Relaxed surfaces of ZnMoN2 (P63mc)

Miller indices refer to the conventional cell with roughly a = 2.9 Å, c = 11.4 Å. A slab's termination, or an adsorbate's site, needn't be the most stable one. Unless it was free, the lattice is the bulk crystal's, which may come from another functional.

A (10-17) slab (16 Mo, 32 N and 16 Zn atoms), relaxed in r2SCAN with the first 24 atoms held:
64
Lattice="2.9152 0 0 1.4576 21.0353 0 0 0 25.369" pbc="T T F"
Mo 2.915 17.506 10.692
N 2.915 19.576 10.797
Zn 2.915 1.68 11.004
N 1.458 8.705 11.025
Zn 2.915 11.844 11.232
N 2.915 13.954 11.398
N 1.458 3.083 11.626
Mo 1.458 5.22 11.833
Mo 1.458 15.385 12.062
N 1.458 17.455 12.166
N 2.915 6.584 12.395
Zn 2.915 20.594 12.373
Zn 1.458 9.723 12.602
N 1.458 11.833 12.767
N 2.915 0.962 12.995
Mo 2.915 3.099 13.203
Mo 2.915 13.263 13.431
N 2.915 15.334 13.536
Zn 1.458 18.473 13.743
N 1.458 4.463 13.764
Zn 2.915 7.602 13.971
N 2.915 9.712 14.137
N 2.915 19.876 14.365
Mo 1.458 0.978 14.572
N 1.458 20.761 7.393
N 2.915 9.715 7.597
Zn 2.915 6.279 7.981
Mo 2.915 11.574 7.984
Mo 1.458 0.812 8.092
N 1.457 2.612 8.085
Zn 1.458 16.948 8.143
N 1.458 12.835 8.311
N 2.915 18.228 8.688
N 1.458 7.386 8.912
Mo 1.457 9.433 9.051
Zn 1.459 4.045 9.317
Mo 1.458 19.61 9.286
N 2.915 0.583 9.573
N 2.915 10.78 9.744
Zn 1.458 14.202 9.662
N 1.458 16.134 10.067
N 2.915 5.236 10.268
Mo 2.915 7.333 10.46
Mo 1.458 11.16 14.787
N 1.458 13.212 14.867
N 2.915 2.361 15.146
Zn 2.916 16.018 15.262
Zn 1.459 5.383 15.367
N 1.458 7.605 15.472
N 1.458 17.736 15.641
Mo 1.458 19.893 15.931
Mo 2.915 9.052 16.178
N 2.915 11.088 16.257
N 1.458 0.16 16.513
Zn 2.916 3.522 16.896
N 2.916 5.511 16.864
Mo 2.915 17.809 17.197
N 2.916 15.891 17.275
Mo 1.458 6.983 17.389
Zn 2.916 12.602 17.393
Zn 1.458 14.584 17.505
Zn 1.458 1.703 17.604
N 1.458 8.837 17.624
N 1.458 18.871 17.851

A (11-22) slab (16 Mo, 32 N and 16 Zn atoms), relaxed in r2SCAN with the first 24 atoms held:
64
Lattice="5.0493 0 0 0 11.7756 0 0 0 25.5601" pbc="T T F"
N 0.842 2.626 10.744
N 1.683 8.514 10.744
Zn 0.842 4.444 11.209
Zn 1.683 10.332 11.209
N 4.208 5.688 11.527
N 3.366 11.576 11.527
Mo 1.683 1.092 11.857
Mo 0.842 6.98 11.857
N 3.366 2.266 12.157
N 4.208 8.153 12.157
Zn 3.366 4.084 12.621
Zn 4.208 9.971 12.621
N 1.683 5.327 12.939
N 0.842 11.215 12.939
Mo 4.208 0.731 13.269
Mo 3.366 6.619 13.269
N 0.842 1.905 13.569
N 1.683 7.792 13.569
Zn 0.842 3.723 14.033
Zn 1.683 9.611 14.033
N 4.208 4.966 14.351
N 3.366 10.854 14.351
Mo 1.683 0.37 14.681
Mo 0.842 6.258 14.681
N 0.668 0.753 7.421
N 1.856 6.641 7.421
Mo 4.476 2.017 7.721
Mo 3.098 7.905 7.721
N 0.757 3.34 7.982
N 1.767 9.227 7.982
Zn 0.811 5.193 8.161
Zn 1.714 11.081 8.161
N 3.293 0.593 8.722
N 4.281 6.481 8.722
Mo 1.7 1.849 9.053
Mo 0.824 7.737 9.053
N 3.351 2.995 9.279
N 4.223 8.882 9.279
Zn 3.367 4.86 9.602
Zn 4.207 10.748 9.602
N 0.828 0.189 10.132
N 1.696 6.077 10.132
Mo 4.185 1.458 10.462
Mo 3.389 7.346 10.462
N 3.38 1.514 14.98
N 4.194 7.402 14.98
Zn 3.383 3.339 15.431
Zn 4.191 9.227 15.431
N 1.706 4.616 15.733
N 0.818 10.504 15.733
Mo 3.343 5.883 16.112
Mo 4.231 11.771 16.112
N 0.838 1.129 16.417
N 1.687 7.017 16.417
N 4.248 4.127 17.109
N 3.325 10.015 17.109
Zn 0.781 2.907 17.181
Zn 1.744 8.795 17.181
Mo 0.671 5.561 17.403
Mo 1.854 11.449 17.403
N 3.245 0.836 17.811
N 4.329 6.724 17.811
Zn 2.998 2.855 18.081
Zn 4.576 8.743 18.081

A (10-14) slab (24 Mo, 48 N and 24 Zn atoms), relaxed in r2SCAN with the first 34 atoms held:
96
Lattice="5.8304 0 0 0 15.2364 0 0 0 25.9228" pbc="T T F"
N 0 13.641 11.071
N 2.915 13.641 11.071
N 1.458 10.062 11.275
N 4.373 10.062 11.275
Mo 0 11.618 11.528
Mo 2.915 11.618 11.528
Zn 1.458 7.985 11.684
Zn 4.373 7.985 11.684
Mo 1.458 3.442 12.159
Mo 4.373 3.442 12.159
N 0 4.907 12.331
N 2.915 4.907 12.331
Zn 0 15.046 12.315
Zn 2.915 15.046 12.315
N 1.458 1.328 12.535
N 4.373 1.328 12.535
N 1.458 11.967 12.961
N 4.373 11.967 12.961
N 0 8.389 13.165
N 2.915 8.389 13.165
Mo 1.458 9.945 13.419
Mo 4.373 9.945 13.419
Zn 0 6.312 13.575
Zn 2.915 6.312 13.575
Mo 0 1.769 14.049
Mo 2.915 1.769 14.049
N 1.458 3.234 14.222
N 4.373 3.234 14.222
Zn 1.458 13.372 14.205
Zn 4.373 13.372 14.205
N 0 14.891 14.426
N 2.915 14.891 14.426
N 0 10.294 14.852
N 2.915 10.294 14.852
N 0 1.631 7.291
Zn 1.307 11.783 7.263
Zn 4.524 11.783 7.263
N 1.493 13.755 7.516
N 4.337 13.755 7.516
Mo 2.915 15.084 7.93
Mo 0 15.174 7.9
Zn 0 3.433 7.999
Zn 2.915 3.077 8.172
N 2.915 8.023 8.156
Zn 2.915 10.016 8.311
Mo 1.405 6.836 8.572
Mo 4.425 6.836 8.572
N 1.434 4.78 8.679
N 4.397 4.78 8.679
N 0 8.163 8.708
N 1.46 0.094 9.331
N 4.37 0.094 9.331
N 0 11.821 9.385
N 2.915 11.796 9.42
Mo 1.457 13.288 9.639
Mo 4.374 13.288 9.639
Zn 0 9.82 9.662
Mo 2.915 5.07 10.228
Zn 1.461 1.639 10.334
Zn 4.37 1.639 10.334
Mo 0 5.061 10.26
N 1.461 6.55 10.488
N 4.37 6.55 10.488
N 0 3.018 10.657
N 2.915 3.039 10.668
N 1.467 6.756 15.112
N 4.363 6.756 15.112
Mo 0 8.3 15.341
Mo 2.915 8.297 15.348
Zn 1.456 4.734 15.365
Zn 4.374 4.734 15.365
Mo 1.462 0.087 15.972
Mo 4.369 0.087 15.972
Zn 0 11.624 16.095
Zn 2.915 11.622 16.097
N 0 1.516 16.171
N 2.915 1.573 16.178
N 1.458 13.183 16.21
N 4.372 13.183 16.21
N 0 4.971 16.766
N 1.471 8.652 16.802
N 4.36 8.652 16.802
Zn 0 3.135 17.037
Zn 2.915 3.25 17.025
N 2.915 5.163 17.159
Mo 1.389 6.641 17.242
Mo 4.441 6.641 17.242
Mo 2.915 13.548 17.709
Mo 0 13.551 17.709
Zn 1.458 10.277 17.943
Zn 4.373 10.277 17.943
N 0 11.582 18.14
N 2.915 11.581 18.146
N 1.459 14.796 18.052
N 4.372 14.796 18.052
N 0 6.885 18.492

A (10-14) slab (24 Mo, 48 N and 24 Zn atoms), relaxed in r2SCAN with the first 34 atoms held:
96
Lattice="5.8304 0 0 0 15.2364 0 0 0 25.9228" pbc="T T F"
N 0 13.641 11.071
N 2.915 13.641 11.071
N 1.458 10.062 11.275
N 4.373 10.062 11.275
Mo 0 11.618 11.528
Mo 2.915 11.618 11.528
Zn 1.458 7.985 11.684
Zn 4.373 7.985 11.684
Mo 1.458 3.442 12.159
Mo 4.373 3.442 12.159
N 0 4.907 12.331
N 2.915 4.907 12.331
Zn 0 15.046 12.315
Zn 2.915 15.046 12.315
N 1.458 1.328 12.535
N 4.373 1.328 12.535
N 1.458 11.967 12.961
N 4.373 11.967 12.961
N 0 8.389 13.165
N 2.915 8.389 13.165
Mo 1.458 9.945 13.419
Mo 4.373 9.945 13.419
Zn 0 6.312 13.575
Zn 2.915 6.312 13.575
Mo 0 1.769 14.049
Mo 2.915 1.769 14.049
N 1.458 3.234 14.222
N 4.373 3.234 14.222
Zn 1.458 13.372 14.205
Zn 4.373 13.372 14.205
N 0 14.891 14.426
N 2.915 14.891 14.426
N 0 10.294 14.852
N 2.915 10.294 14.852
Zn 1.311 11.785 7.216
Zn 4.52 11.785 7.216
N 0 1.631 7.296
N 1.492 13.756 7.515
N 4.338 13.756 7.515
Mo 2.915 15.083 7.927
Mo 0 15.173 7.896
Zn 0 3.432 8.005
N 2.915 8.012 8.129
Zn 2.915 3.079 8.174
Zn 2.915 10.032 8.206
Mo 1.412 6.834 8.571
Mo 4.419 6.834 8.571
N 1.436 4.78 8.679
N 4.394 4.78 8.679
N 0 8.155 8.7
N 1.461 0.092 9.329
N 4.369 0.092 9.329
N 0 11.823 9.393
N 2.915 11.803 9.433
Zn 0 9.826 9.641
Mo 1.458 13.285 9.637
Mo 4.373 13.285 9.637
Mo 2.915 5.069 10.228
Zn 1.461 1.637 10.334
Zn 4.369 1.637 10.334
Mo 0 5.06 10.259
N 1.463 6.551 10.486
N 4.368 6.551 10.486
N 0 3.016 10.657
N 2.915 3.039 10.668
N 1.468 6.754 15.108
N 4.362 6.754 15.108
Mo 0 8.299 15.342
Mo 2.915 8.295 15.348
Zn 1.455 4.735 15.365
Zn 4.375 4.735 15.365
Mo 1.462 0.087 15.97
Mo 4.368 0.087 15.97
Zn 0 11.629 16.089
Zn 2.915 11.63 16.089
N 0 1.515 16.17
N 2.915 1.573 16.178
N 1.459 13.185 16.212
N 4.371 13.185 16.212
N 0 4.971 16.765
N 1.469 8.657 16.8
N 4.361 8.657 16.8
Zn 0 3.134 17.038
Zn 2.915 3.254 17.024
N 2.915 5.167 17.168
Mo 1.389 6.642 17.241
Mo 4.442 6.642 17.241
Mo 0 13.548 17.715
Mo 2.915 13.544 17.717
Zn 1.46 10.278 17.932
Zn 4.37 10.278 17.932
N 1.457 14.791 18.049
N 4.373 14.791 18.049
N 0 11.588 18.143
N 2.915 11.594 18.154
N 0 6.889 18.492

A (11-27) slab (20 Mo, 40 N and 20 Zn atoms), relaxed in r2SCAN with the first 32 atoms held:
80
Lattice="5.0493 0 0 2.5246 15.306 0 0 0 26.1526" pbc="T T F"
N 4.208 0.351 11.026
N 3.366 11.358 11.093
Zn 5.891 13.728 11.257
Mo 4.208 9.483 11.372
N 1.683 3.219 11.636
N 3.366 7.518 11.57
Zn 4.208 5.589 11.8
Mo 0.842 1.344 11.915
N 4.208 14.685 12.113
N 5.891 10.386 12.179
Zn 3.366 12.756 12.344
Mo 1.683 8.512 12.458
N 4.208 2.247 12.722
N 5.891 6.546 12.656
Zn 1.683 4.618 12.887
Mo 3.366 0.373 13.002
N 6.732 13.713 13.199
N 3.366 9.414 13.266
Zn 5.891 11.785 13.43
Mo 4.208 7.54 13.545
N 3.366 5.574 13.743
N 1.683 1.276 13.809
Zn 4.208 3.646 13.973
Mo 3.366 14.707 14.088
N 4.208 12.742 14.286
N 5.891 8.443 14.352
Zn 3.366 10.813 14.517
Mo 1.683 6.568 14.631
N 0.842 4.603 14.829
N 4.208 0.304 14.895
Zn 1.683 2.674 15.06
Mo 5.891 13.735 15.175
N 1.623 7.187 7.444
N 1.747 3.82 7.728
Mo 5.969 5.618 7.903
N 5.977 14.298 7.93
Zn 1.614 8.978 7.966
N 5.9 10.715 8.286
Mo 6.661 12.747 8.39
N 4.226 6.009 8.487
Zn 3.205 0.733 8.597
Mo 3.359 4.211 8.751
N 4.179 2.407 8.894
N 3.367 13.166 8.924
Zn 4.131 7.728 9.307
Mo 4.215 11.39 9.253
N 3.36 9.531 9.362
N 1.734 5.214 9.646
Mo 0.834 3.275 9.72
Zn 3.335 14.881 9.845
N 1.679 1.362 9.906
N 5.83 12.32 10.107
Mo 6.745 10.437 10.27
N 5.867 8.543 10.494
N 4.224 4.146 10.612
Zn 1.687 6.73 10.686
Mo 3.366 2.283 10.835
N 6.717 11.772 15.343
N 3.358 7.506 15.473
Zn 5.806 9.802 15.583
Mo 4.225 5.62 15.719
N 3.336 3.619 15.808
N 4.197 14.593 15.987
Mo 3.373 12.754 16.183
N 4.23 10.85 16.419
N 5.911 6.515 16.578
Mo 1.71 4.687 16.722
Zn 4.364 0.364 16.94
Zn 3.277 9.144 16.963
N 6.78 13.599 17.113
N 0.915 2.885 17.156
Mo 5.886 11.758 17.201
Mo 4.156 3.334 17.542
N 6.566 9.913 17.544
N 3.356 5.257 17.734
Zn 5.746 8.169 17.679
Zn 1.667 1.226 18.021
N 3.566 1.741 18.146
Zn 4.381 14.14 18.165
Zn 3.688 7.043 18.255

A (11-28) slab (22 Mo, 44 N and 22 Zn atoms), relaxed in r2SCAN with the first 40 atoms held:
88
Lattice="5.0493 0 0 0 16.3138 0 0 0 27.1343" pbc="T T F"
N 1.683 2.499 11.367
N 3.366 10.656 11.367
Mo 0.842 0.61 11.521
Mo 4.208 8.767 11.521
N 3.366 6.793 11.587
N 1.683 14.95 11.587
Zn 4.208 4.853 11.689
Zn 0.842 13.01 11.689
N 4.208 1.457 12.387
N 0.842 9.614 12.387
Mo 1.683 7.725 12.541
Mo 3.366 15.882 12.541
N 0.842 5.751 12.607
N 4.208 13.908 12.607
Zn 1.683 3.811 12.709
Zn 3.366 11.968 12.709
N 1.683 0.415 13.406
N 3.366 8.572 13.406
N 3.366 4.709 13.626
Mo 4.208 6.683 13.56
N 1.683 12.866 13.626
Mo 0.842 14.84 13.56
Zn 4.208 2.77 13.728
Zn 0.842 10.927 13.728
N 0.842 7.53 14.426
N 4.208 15.687 14.426
N 0.842 3.667 14.646
Mo 1.683 5.642 14.579
N 4.208 11.824 14.646
Mo 3.366 13.799 14.579
Zn 1.683 1.728 14.747
Zn 3.366 9.885 14.747
N 3.366 6.489 15.445
N 1.683 14.646 15.445
Mo 4.208 4.6 15.599
Mo 0.842 12.757 15.599
N 3.366 2.625 15.665
N 1.683 10.782 15.665
Zn 4.208 0.686 15.767
Zn 0.842 8.843 15.767
N 1.773 3.541 7.358
N 1.765 6.788 7.428
Mo 0.99 5.231 7.802
Zn 1.595 8.514 8.078
N 4.271 5.448 8.393
N 0.924 13.805 8.42
Mo 3.36 3.647 8.511
N 0.841 10.208 8.525
N 4.211 1.963 8.59
Mo 1.606 12.229 8.771
Zn 0.683 15.517 9.172
N 3.366 12.606 9.313
Zn 4.118 7.119 9.364
Mo 0.863 2.667 9.493
N 1.751 4.606 9.518
N 3.364 8.943 9.522
Mo 4.211 10.809 9.536
N 1.665 0.83 9.588
Zn 3.333 14.262 10.344
N 4.239 3.513 10.406
N 0.778 11.68 10.449
Mo 3.372 1.623 10.467
Mo 1.696 9.79 10.485
N 0.818 7.886 10.585
N 4.216 16.02 10.557
Zn 1.68 6.051 10.665
N 0.841 5.455 16.474
Mo 3.412 11.708 16.541
N 4.217 13.564 16.471
N 0.801 1.58 16.587
Mo 1.696 3.569 16.612
N 4.236 9.815 16.631
Zn 3.32 8.027 17.065
Zn 1.523 14.668 17.435
N 3.38 4.376 17.51
Mo 0.844 10.645 17.496
Mo 4.246 2.585 17.557
N 1.761 12.47 17.584
N 1.515 8.822 17.728
N 3.376 0.803 17.895
Zn 0.651 7.015 17.922
Mo 1.582 1.21 18.333
Zn 3.454 6.061 18.524
N 0.839 3.146 18.586
Zn 3.539 13.19 18.631
Zn 4.044 15.455 18.754
N 0.882 15.923 18.815
Zn 1.257 4.955 19.153

A (11-28) slab (22 Mo, 44 N and 22 Zn atoms), relaxed in r2SCAN with the first 40 atoms held:
88
Lattice="5.0493 0 0 0 16.3138 0 0 0 27.1343" pbc="T T F"
N 1.683 2.499 11.367
N 3.366 10.656 11.367
Mo 0.842 0.61 11.521
Mo 4.208 8.767 11.521
N 3.366 6.793 11.587
N 1.683 14.95 11.587
Zn 4.208 4.853 11.689
Zn 0.842 13.01 11.689
N 4.208 1.457 12.387
N 0.842 9.614 12.387
Mo 1.683 7.725 12.541
Mo 3.366 15.882 12.541
N 0.842 5.751 12.607
N 4.208 13.908 12.607
Zn 1.683 3.811 12.709
Zn 3.366 11.968 12.709
N 1.683 0.415 13.406
N 3.366 8.572 13.406
N 3.366 4.709 13.626
Mo 4.208 6.683 13.56
N 1.683 12.866 13.626
Mo 0.842 14.84 13.56
Zn 4.208 2.77 13.728
Zn 0.842 10.927 13.728
N 0.842 7.53 14.426
N 4.208 15.687 14.426
N 0.842 3.667 14.646
Mo 1.683 5.642 14.579
N 4.208 11.824 14.646
Mo 3.366 13.799 14.579
Zn 1.683 1.728 14.747
Zn 3.366 9.885 14.747
N 3.366 6.489 15.445
N 1.683 14.646 15.445
Mo 4.208 4.6 15.599
Mo 0.842 12.757 15.599
N 3.366 2.625 15.665
N 1.683 10.782 15.665
Zn 4.208 0.686 15.767
Zn 0.842 8.843 15.767
N 1.763 3.528 7.372
N 1.759 6.785 7.43
Mo 0.987 5.229 7.805
Zn 1.6 8.516 8.081
N 4.269 5.449 8.393
N 0.923 13.805 8.418
Mo 3.36 3.651 8.511
N 0.845 10.212 8.52
N 4.209 1.966 8.588
Mo 1.608 12.228 8.765
Zn 0.685 15.513 9.176
N 3.364 12.604 9.326
Zn 4.125 7.12 9.37
Mo 0.865 2.668 9.489
N 1.75 4.607 9.52
N 3.365 8.943 9.522
Mo 4.211 10.809 9.536
N 1.665 0.834 9.59
N 4.236 3.514 10.404
N 0.778 11.681 10.448
Zn 3.338 14.257 10.356
Mo 3.372 1.625 10.468
Mo 1.696 9.79 10.485
N 0.817 7.885 10.582
N 4.215 16.022 10.558
Zn 1.681 6.052 10.667
N 0.843 5.45 16.476
Mo 3.382 11.729 16.545
N 4.201 13.568 16.467
N 0.815 1.57 16.581
Mo 1.703 3.565 16.609
N 4.226 9.831 16.669
Zn 3.319 8.03 17.077
N 3.384 4.367 17.514
Mo 0.823 10.63 17.504
N 1.739 12.492 17.533
Zn 1.838 14.566 17.493
Mo 4.256 2.579 17.562
N 1.514 8.809 17.723
N 3.453 0.77 17.91
Zn 0.651 7.006 17.926
Mo 1.641 1.184 18.298
Zn 3.455 6.053 18.531
N 0.854 3.12 18.585
Zn 4.408 12.96 18.62
Zn 4.198 15.357 18.634
N 1.048 15.871 18.787
Zn 1.256 4.937 19.153

A (11-29) slab (22 Mo, 44 N and 22 Zn atoms), relaxed in r2SCAN with the first 36 atoms held:
88
Lattice="5.0493 0 0 2.5246 17.3856 0 0 0 27.0029" pbc="T T F"
Zn 4.208 4.188 11.582
N 3.366 6.13 11.594
Mo 4.208 8.105 11.644
N 3.366 9.999 11.601
N 4.208 0.756 12.08
Zn 5.891 12.33 12.061
N 6.732 14.273 12.073
Mo 5.891 16.247 12.122
Zn 1.683 3.088 12.539
N 0.842 5.03 12.551
Mo 1.683 7.005 12.6
N 5.891 8.899 12.558
Zn 3.366 11.231 13.017
N 4.208 13.173 13.029
N 4.208 17.042 13.036
Mo 3.366 15.148 13.079
Zn 4.208 1.988 13.495
N 3.366 3.93 13.507
N 3.366 7.799 13.514
Mo 4.208 5.905 13.557
Zn 5.891 10.131 13.974
N 6.732 12.073 13.986
Mo 5.891 14.048 14.035
N 6.732 15.942 13.993
Zn 1.683 0.888 14.452
N 0.842 2.83 14.464
Mo 1.683 4.805 14.514
N 5.891 6.7 14.471
Zn 3.366 9.031 14.93
N 4.208 10.973 14.942
N 4.208 14.843 14.949
Mo 3.366 12.948 14.992
N 3.366 1.73 15.421
N 3.366 5.6 15.427
Zn 6.732 17.174 15.409
Mo 4.208 3.705 15.47
N 1.727 3.092 7.233
N 1.785 6.365 7.452
Mo 1.009 4.797 7.76
Zn 1.583 8.056 8.191
N 4.204 1.54 8.288
Mo 3.368 3.184 8.324
N 4.278 4.978 8.318
N 5.885 9.723 8.729
N 5.944 13.3 8.827
Mo 6.646 11.713 9.085
Mo 0.895 2.112 9.233
N 1.681 0.371 9.298
N 1.76 4.071 9.42
Zn 4.114 6.587 9.398
Zn 5.759 14.986 9.642
N 3.362 8.399 9.66
N 3.348 12.068 9.679
Mo 4.201 10.263 9.784
Mo 3.372 1.044 10.197
N 4.236 2.928 10.208
N 6.702 16.542 10.228
Zn 1.676 5.449 10.639
N 5.864 7.281 10.653
Mo 1.692 9.189 10.669
N 5.824 11.078 10.742
Zn 3.339 13.679 10.766
N 1.681 1.85 11.136
N 4.214 15.41 11.122
Mo 3.345 17.326 11.123
Mo 5.937 11.871 15.905
N 1.668 9.981 16.006
N 6.744 13.759 15.978
Zn 5.844 8.014 16.179
N 0.826 0.619 16.336
Zn 4.334 16.038 16.32
Mo 1.675 2.598 16.423
N 0.841 4.475 16.385
Mo 3.405 10.63 16.74
Zn 3.216 6.992 16.918
N 4.046 8.83 16.85
N 4.314 12.46 17.01
Mo 4.175 1.51 17.335
Zn 6.87 15.225 17.343
N 3.348 3.346 17.377
N 5.871 16.986 17.365
Zn 0.961 6.021 17.698
Zn 4.143 14.015 17.98
Mo 1.639 0.343 18.15
N 3.517 15.743 18.272
N 0.798 2.118 18.381
Zn 3.584 5.015 18.397
Zn 1.127 3.956 18.982

A (10-10) slab (6 Mo, 12 N and 6 Zn atoms), relaxed in RPBE with the first 12 atoms held:
24
Lattice="2.9495 0 0 0 11.5876 0 0 0 20.5402" pbc="T T F"
Zn 1.475 11.277 5.275
N 1.475 9.49 6.039
Mo 1.475 2.327 6.163
N 1.475 7.005 6.17
Zn 0 5.644 6.46
N 0 3.677 6.636
Mo 0 8.386 6.861
N 0 1.225 7.009
Mo 0 2.658 8.594
N 0 7.121 8.594
N 0 9.667 8.594
Zn 0 11.578 8.594
N 1.475 3.837 9.418
Zn 1.475 5.754 9.373
Mo 1.475 8.464 9.442
N 1.475 1.362 9.452
N 1.475 7.004 10.994
Mo 1.475 2.587 11.184
N 1.475 9.454 11.412
Zn 1.475 11.423 11.596
N 0 1.201 11.87
Mo 0 8.092 11.86
N 0 3.691 11.996
Zn 0 5.479 12.753

A (10-10) slab (12 Mo, 24 N and 12 Zn atoms), relaxed in RPBE with the first 24 atoms held:
48
Lattice="5.8991 0 0 0 11.5876 0 0 0 20.5402" pbc="T T F"
Zn 1.475 11.277 5.275
Zn 4.424 11.277 5.275
N 1.475 9.49 6.039
N 4.424 9.49 6.039
Mo 1.475 2.327 6.163
Mo 4.424 2.327 6.163
N 1.475 7.005 6.17
N 4.424 7.005 6.17
Zn 0 5.644 6.46
Zn 2.95 5.644 6.46
N 0 3.677 6.636
N 2.95 3.677 6.636
Mo 0 8.386 6.861
Mo 2.95 8.386 6.861
N 0 1.225 7.009
N 2.95 1.225 7.009
Mo 0 2.658 8.594
Mo 2.95 2.658 8.594
N 0 7.121 8.594
N 2.95 7.121 8.594
N 0 9.667 8.594
N 2.95 9.667 8.594
Zn 0 11.578 8.594
Zn 2.95 11.578 8.594
Zn 1.475 5.763 9.025
Zn 4.425 5.765 9.037
N 1.475 3.879 9.377
N 4.424 3.879 9.377
N 1.475 1.377 9.47
N 4.424 1.377 9.467
Mo 1.475 8.467 9.469
Mo 4.424 8.468 9.47
Mo 1.474 2.697 11.142
Mo 4.423 2.692 11.139
N 1.475 9.71 11.23
N 4.424 9.71 11.232
N 1.475 7.215 11.272
N 4.424 7.214 11.278
Zn 1.476 0.058 11.511
Zn 4.425 0.056 11.519
N 2.949 1.411 11.903
N 5.898 1.411 11.903
N 0 3.989 11.934
N 2.949 3.989 11.934
Zn 1.475 5.327 11.859
Zn 4.425 5.324 11.872
Mo 0 8.472 11.921
Mo 2.949 8.472 11.921

A (10-10) slab with H added as an adsorbate (1 H, 12 Mo, 24 N and 12 Zn atoms), relaxed in RPBE with the first 24 atoms held:
49
Lattice="5.8991 0 0 0 11.5876 0 0 0 20.5402" pbc="T T F"
Zn 1.475 11.277 5.275
Zn 4.424 11.277 5.275
N 1.475 9.49 6.039
N 4.424 9.49 6.039
Mo 1.475 2.327 6.163
Mo 4.424 2.327 6.163
N 1.475 7.005 6.17
N 4.424 7.005 6.17
Zn 0 5.644 6.46
Zn 2.95 5.644 6.46
N 0 3.677 6.636
N 2.95 3.677 6.636
Mo 0 8.386 6.861
Mo 2.95 8.386 6.861
N 0 1.225 7.009
N 2.95 1.225 7.009
Mo 0 2.658 8.594
Mo 2.95 2.658 8.594
N 0 7.121 8.594
N 2.95 7.121 8.594
N 0 9.667 8.594
N 2.95 9.667 8.594
Zn 0 11.578 8.594
Zn 2.95 11.578 8.594
Zn 1.455 5.77 9.181
Zn 4.444 5.77 9.181
N 1.479 3.864 9.399
N 4.42 3.864 9.399
N 1.468 1.369 9.455
N 4.431 1.369 9.455
Mo 1.474 8.467 9.457
Mo 4.425 8.467 9.457
N 1.527 7.107 11.149
N 4.372 7.107 11.149
Mo 1.465 2.666 11.17
Mo 4.434 2.666 11.17
N 1.472 9.637 11.254
N 4.428 9.637 11.254
Zn 1.472 0.001 11.523
Zn 4.427 0.001 11.523
Zn 2.95 5.628 11.603
N 0 1.338 11.912
N 2.95 1.33 11.892
N 0 3.879 11.903
Mo 0 8.347 11.91
Mo 2.95 8.412 11.904
N 2.95 3.813 11.954
Zn 0 5.697 12.343
H 0 7.127 13.352

A (10-10) slab with H added as an adsorbate (1 H, 12 Mo, 24 N and 12 Zn atoms), relaxed in RPBE with the first 24 atoms held:
49
Lattice="5.8991 0 0 0 11.5876 0 0 0 20.5402" pbc="T T F"
Zn 1.475 11.277 5.275
Zn 4.424 11.277 5.275
N 1.475 9.49 6.039
N 4.424 9.49 6.039
Mo 1.475 2.327 6.163
Mo 4.424 2.327 6.163
N 1.475 7.005 6.17
N 4.424 7.005 6.17
Zn 0 5.644 6.46
Zn 2.95 5.644 6.46
N 0 3.677 6.636
N 2.95 3.677 6.636
Mo 0 8.386 6.861
Mo 2.95 8.386 6.861
N 0 1.225 7.009
N 2.95 1.225 7.009
Mo 0 2.658 8.594
Mo 2.95 2.658 8.594
N 0 7.121 8.594
N 2.95 7.121 8.594
N 0 9.667 8.594
N 2.95 9.667 8.594
Zn 0 11.578 8.594
Zn 2.95 11.578 8.594
Zn 4.425 5.735 8.982
Zn 1.475 5.749 9.052
N 1.475 3.876 9.37
N 4.424 3.875 9.379
Mo 1.475 8.47 9.429
N 1.475 1.399 9.457
N 4.424 1.377 9.493
Mo 4.424 8.471 9.466
Mo 1.475 2.712 11.136
N 4.424 9.786 11.107
Mo 4.424 2.788 11.191
N 1.474 7.316 11.234
Zn 4.424 0.157 11.361
N 4.424 7.34 11.431
Zn 2.987 5.855 11.749
Zn 5.868 5.855 11.748
N 2.953 3.985 11.856
N 5.896 3.985 11.856
Mo 0.09 8.726 11.87
Mo 2.86 8.726 11.871
N 0.01 1.446 11.96
N 2.94 1.446 11.96
Zn 1.475 0.176 12.354
N 1.474 9.796 13.029
H 1.473 9.934 14.046

A (10-10) slab (12 Mo, 24 N and 12 Zn atoms), relaxed in RPBE with the first 24 atoms held:
48
Lattice="5.8991 0 0 0 11.5876 0 0 0 20.5402" pbc="T T F"
Zn 1.475 11.277 5.275
Zn 4.424 11.277 5.275
N 1.475 9.49 6.039
N 4.424 9.49 6.039
Mo 1.475 2.327 6.163
Mo 4.424 2.327 6.163
N 1.475 7.005 6.17
N 4.424 7.005 6.17
Zn 0 5.644 6.46
Zn 2.95 5.644 6.46
N 0 3.677 6.636
N 2.95 3.677 6.636
Mo 0 8.386 6.861
Mo 2.95 8.386 6.861
N 0 1.225 7.009
N 2.95 1.225 7.009
Mo 0 2.658 8.594
Mo 2.95 2.658 8.594
N 0 7.121 8.594
N 2.95 7.121 8.594
N 0 9.667 8.594
N 2.95 9.667 8.594
Zn 0 11.578 8.594
Zn 2.95 11.578 8.594
Zn 1.449 5.769 9.251
Zn 4.45 5.769 9.251
N 1.469 1.365 9.45
N 4.431 1.365 9.45
N 1.476 3.851 9.409
N 4.423 3.851 9.409
Mo 1.475 8.464 9.447
Mo 4.424 8.464 9.447
N 1.525 7.04 11.087
N 4.374 7.04 11.087
Mo 1.455 2.615 11.182
Mo 4.444 2.615 11.182
N 1.463 9.547 11.322
N 4.436 9.547 11.322
Zn 1.476 11.504 11.57
Zn 4.423 11.504 11.57
Zn 2.95 5.57 11.658
N 0 1.249 11.903
N 2.95 1.267 11.891
N 0 3.786 11.932
Mo 0 8.182 11.888
Mo 2.95 8.307 11.897
N 2.95 3.743 11.971
Zn 0 5.559 12.765
